Relaxed structures: Fm-3m KBr(110) on P63mc CdSe(10-10)

5 cells of KBr(110) on 5 of CdSe(10-10), with [1-1-2] along [1-21-3]; the film is strained by +3.3% and −2.5% in the plane and +0.6% along its normal. The learned potential PET-MAD placed the film on the substrate, for up to three pairs of terminations. DFT then relaxed up to 6 Å on each side of the interface, with the rest of the substrate held and the rest of the film rigid, and the same atoms of each slab alone.

The interface (40 Br, 60 Cd, 40 K and 60 Se atoms), relaxed in r2SCAN+rVV10:
200
Lattice="4.3285 7.0487 0 -17.3138 7.0487 0 0 0 53.76" pbc="T T F"
Se -6.494 4.154 7.297
Se -2.165 4.154 7.297
Se 2.163 4.154 7.297
Se -10.822 11.203 7.297
Se -6.493 11.203 7.297
Cd -15.146 6.535 8.134
Cd -10.818 6.535 8.134
Cd -6.49 6.535 8.134
Cd -2.161 6.535 8.134
Cd 2.167 6.535 8.134
Cd -8.657 3.524 8.646
Cd -4.328 3.524 8.646
Cd 0 3.524 8.646
Cd -12.985 10.572 8.646
Cd -8.657 10.572 8.646
Se 0.001 0.805 8.765
Se -12.984 7.853 8.765
Se -8.656 7.853 8.765
Se -4.327 7.853 8.765
Se 0.001 7.853 8.765
Se -8.658 4.354 11.2
Se -4.329 4.354 11.2
Se -0.001 4.354 11.2
Se -12.986 11.402 11.2
Se -8.658 11.402 11.2
Cd -12.984 7.003 11.285
Cd -8.656 7.003 11.285
Cd -4.328 7.003 11.285
Cd 0.001 7.003 11.285
Cd -12.985 14.052 11.285
Cd -6.493 3.523 12.477
Cd -2.164 3.523 12.477
Cd 2.164 3.523 12.477
Se -15.15 7.919 12.477
Se -10.821 7.919 12.477
Se -6.493 7.919 12.477
Se -2.164 7.919 12.477
Se 2.164 7.919 12.477
Cd -10.821 10.571 12.477
Cd -6.493 10.571 12.477
Se -6.493 4.394 14.976
Se -2.164 4.394 14.976
Se 2.164 4.394 14.976
Cd -15.15 7.047 14.976
Cd -10.821 7.047 14.976
Cd -6.493 7.047 14.976
Cd -2.164 7.047 14.976
Cd 2.164 7.047 14.976
Se -10.821 11.443 14.976
Se -6.493 11.443 14.976
Se 0 0.87 16.226
Cd -4.329 3.523 16.226
Cd 0 3.523 16.226
Se -12.985 7.919 16.226
Se -8.657 7.919 16.226
Se -4.329 7.919 16.226
Se 0 7.919 16.226
Cd -12.985 10.571 16.226
Cd -8.657 10.571 16.226
Cd -4.329 10.571 16.226
Se -8.657 4.394 18.725
Se -4.329 4.394 18.725
Se 0 4.394 18.725
Cd -12.985 7.047 18.725
Cd -8.657 7.047 18.725
Cd -4.328 7.047 18.725
Cd 0 7.047 18.725
Cd 4.328 7.047 18.725
Se -12.985 11.443 18.725
Se -8.657 11.443 18.725
Cd -6.493 3.523 19.974
Cd -2.164 3.523 19.974
Cd 2.164 3.523 19.974
Se -15.15 7.919 19.974
Se -10.821 7.919 19.974
Se -6.493 7.919 19.974
Se -2.164 7.919 19.974
Se 2.164 7.919 19.974
Cd -10.821 10.571 19.974
Cd -6.493 10.571 19.974
Se -6.493 4.394 22.473
Se -2.164 4.394 22.473
Se 2.164 4.394 22.473
Cd -15.15 7.047 22.473
Cd -10.821 7.047 22.473
Cd -6.493 7.047 22.473
Cd -2.164 7.047 22.473
Cd 2.164 7.047 22.473
Se -10.821 11.443 22.473
Se -6.493 11.443 22.473
Se -12.984 7.999 23.608
Se -4.33 7.978 23.627
Cd -8.675 10.502 23.646
Se -0.001 0.838 23.708
Cd -4.349 3.482 23.697
Cd 0.018 3.494 23.67
Cd -8.639 3.589 23.741
Se -0.008 7.885 23.746
Se -8.654 7.866 23.754
Cd -12.983 10.643 23.828
Cd -4.311 7.066 26.08
Cd -12.927 7.231 26.109
Se -8.571 11.541 26.082
Se -4.384 4.351 26.232
Se 0.014 4.38 26.177
Cd -12.949 13.943 26.176
Se -8.606 4.411 26.273
Cd -8.69 7.114 26.342
Cd -0.121 7.082 26.309
Se -13.072 11.273 26.45
Cd -2.162 3.076 26.634
Cd -6.49 10.126 26.607
Cd -15.377 10.024 27.244
Cd -6.5 3.227 27.404
Se 2.176 7.719 27.403
Cd -10.62 10.559 27.379
Se -15.111 7.507 27.495
Se -6.413 7.755 27.493
Se -10.854 7.973 27.5
Se -2.294 7.703 27.584
Br -10.097 11.78 29.855
Br -6.453 4.016 30.006
Br 1.15 2.889 30.068
K -3.259 5.565 30.055
K -13.159 10.993 30.164
K -11.362 6.649 30.306
K -5.488 9.352 30.256
K -1.773 1.163 30.469
Br -0.275 6.774 30.495
Br -8.455 8.057 30.529
K -15.237 7.446 32.317
Br -2.677 3.346 32.514
Br -10.507 4.538 32.514
K -7.412 5.966 32.523
Br 3.519 6.017 32.542
Br -4.364 7.425 32.499
Br -12.34 8.835 32.472
K -1.361 8.914 32.476
K 0.393 4.66 32.623
K -9.261 10.205 32.578
K -1.814 1.094 34.855
Br 1.216 2.503 34.855
Br -6.575 3.913 34.855
K -3.545 5.323 34.855
K -11.336 6.733 34.855
Br -0.515 6.733 34.855
Br -8.306 8.142 34.855
K -5.276 9.552 34.855
K -13.068 10.962 34.855
Br -10.038 12.372 34.855
Br -2.679 3.208 37.183
Br -10.471 4.618 37.183
K 0.351 4.618 37.183
K -7.441 6.028 37.183
Br 3.381 6.028 37.183
K -15.232 7.438 37.183
Br -4.411 7.438 37.183
Br -12.202 8.847 37.183
K -1.381 8.847 37.183
K -9.172 10.257 37.183
K -1.814 1.094 39.51
Br 1.216 2.503 39.51
Br -6.575 3.913 39.51
K -3.545 5.323 39.51
K -11.336 6.733 39.51
Br -0.515 6.733 39.51
Br -8.306 8.142 39.51
K -5.276 9.552 39.51
K -13.068 10.962 39.51
Br -10.038 12.372 39.51
Br -2.679 3.208 41.838
Br -10.471 4.618 41.838
K 0.351 4.618 41.838
K -7.441 6.028 41.838
Br 3.381 6.028 41.838
K -15.232 7.438 41.838
Br -4.411 7.438 41.838
Br -12.202 8.847 41.838
K -1.381 8.847 41.838
K -9.172 10.257 41.838
K -1.805 1.095 44.212
Br 1.218 2.507 44.176
Br -6.574 3.917 44.176
K -3.537 5.324 44.212
K -11.328 6.734 44.212
Br -0.514 6.736 44.176
Br -8.305 8.146 44.176
K -5.268 9.553 44.212
K -13.059 10.963 44.212
Br -10.036 12.375 44.176
K 0.353 4.621 46.401
K -7.438 6.031 46.401
K -15.23 7.44 46.401
K -1.379 8.85 46.401
K -9.17 10.26 46.401
Br -2.673 3.207 46.46
Br -10.465 4.617 46.46
Br 3.386 6.026 46.46
Br -4.405 7.436 46.46
Br -12.196 8.846 46.46

The strained slab of Fm-3m KBr(110) alone (40 Br and 40 K atoms), relaxed in r2SCAN+rVV10:
80
Lattice="4.3285 7.0487 0 -17.3138 7.0487 0 0 0 30.24" pbc="T T F"
Br 1.217 2.508 7.008
Br -6.575 3.918 7.008
Br -0.515 6.738 7.008
Br -8.306 8.147 7.008
Br -10.037 12.377 7.008
K -1.82 1.105 7.065
K -3.551 5.334 7.065
K -11.342 6.744 7.065
K -5.282 9.563 7.065
K -13.074 10.973 7.065
Br -2.688 3.219 9.29
Br -10.479 4.629 9.29
K 0.347 4.625 9.254
K -7.444 6.034 9.254
Br 3.372 6.039 9.29
K -15.235 7.444 9.254
Br -4.419 7.449 9.29
Br -12.211 8.858 9.29
K -1.384 8.854 9.254
K -9.175 10.264 9.254
K -1.82 1.102 11.628
Br 1.21 2.512 11.628
Br -6.581 3.922 11.628
K -3.551 5.331 11.628
K -11.343 6.741 11.628
Br -0.521 6.741 11.628
Br -8.313 8.151 11.628
K -5.283 9.561 11.628
K -13.074 10.97 11.628
Br -10.044 12.38 11.628
Br -2.686 3.217 13.955
Br -10.477 4.627 13.955
K 0.344 4.627 13.955
K -7.447 6.036 13.955
Br 3.374 6.036 13.955
K -15.238 7.446 13.955
Br -4.417 7.446 13.955
Br -12.208 8.856 13.955
K -1.387 8.856 13.955
K -9.178 10.265 13.955
K -1.82 1.102 16.283
Br 1.21 2.512 16.283
Br -6.581 3.922 16.283
K -3.551 5.331 16.283
K -11.343 6.741 16.283
Br -0.521 6.741 16.283
Br -8.313 8.151 16.283
K -5.283 9.561 16.283
K -13.074 10.97 16.283
Br -10.044 12.38 16.283
Br -2.686 3.217 18.611
Br -10.477 4.627 18.611
K 0.344 4.627 18.611
K -7.447 6.036 18.611
Br 3.374 6.036 18.611
K -15.238 7.446 18.611
Br -4.417 7.446 18.611
Br -12.208 8.856 18.611
K -1.387 8.856 18.611
K -9.178 10.265 18.611
Br 1.211 2.515 20.949
Br -6.58 3.925 20.949
Br -0.52 6.745 20.949
Br -8.311 8.154 20.949
Br -10.043 12.383 20.949
K -1.812 1.104 20.985
K -3.543 5.333 20.985
K -11.334 6.742 20.985
K -5.274 9.562 20.985
K -13.066 10.972 20.985
Br -2.68 3.215 23.232
Br -10.471 4.625 23.232
K 0.346 4.629 23.174
K -7.445 6.039 23.174
Br 3.38 6.035 23.232
K -15.236 7.449 23.174
Br -4.411 7.445 23.232
Br -12.202 8.854 23.232
K -1.385 8.859 23.174
K -9.176 10.268 23.174
